Relaxed structures from a DFT study of gaseous SiMe2F2; name: difluorodimethylsilane

They can include metastable forms and fragments. An ion may have rearranged or come apart. Learned potentials proposed many of the starting structures.

The neutral form of SiMe2F2 (2 C, 2 F, 6 H and 1 Si atoms, singlet), relaxed in ωB97X-D3(BJ):
11
pbc="F F F"
Si 0.492 -0.107 0.414
C 0.744 -0.036 -1.414
H 0.158 -0.81 -1.916
H 1.797 -0.189 -1.662
H 0.437 0.936 -1.81
C -1.245 0.145 0.992
H -1.619 1.123 0.678
H -1.904 -0.623 0.579
H -1.298 0.092 2.082
F 1.01 -1.525 0.949
F 1.429 0.994 1.105

The cation of SiMe2F2 (2 C, 2 F, 6 H and 1 Si atoms, charge +1, doublet), relaxed in ωB97X-D3(BJ):
11
pbc="F F F"
Si 0.637 -0.227 0.486
C 0.688 -0.443 -1.333
H -0.094 -1.127 -1.665
H 1.673 -0.888 -1.534
H 0.614 0.518 -1.842
C -1.29 0.652 0.813
H -1.219 1.579 0.248
H -1.956 -0.123 0.437
H -1.128 0.702 1.894
F 0.516 -1.499 1.374
F 1.559 0.855 1.121
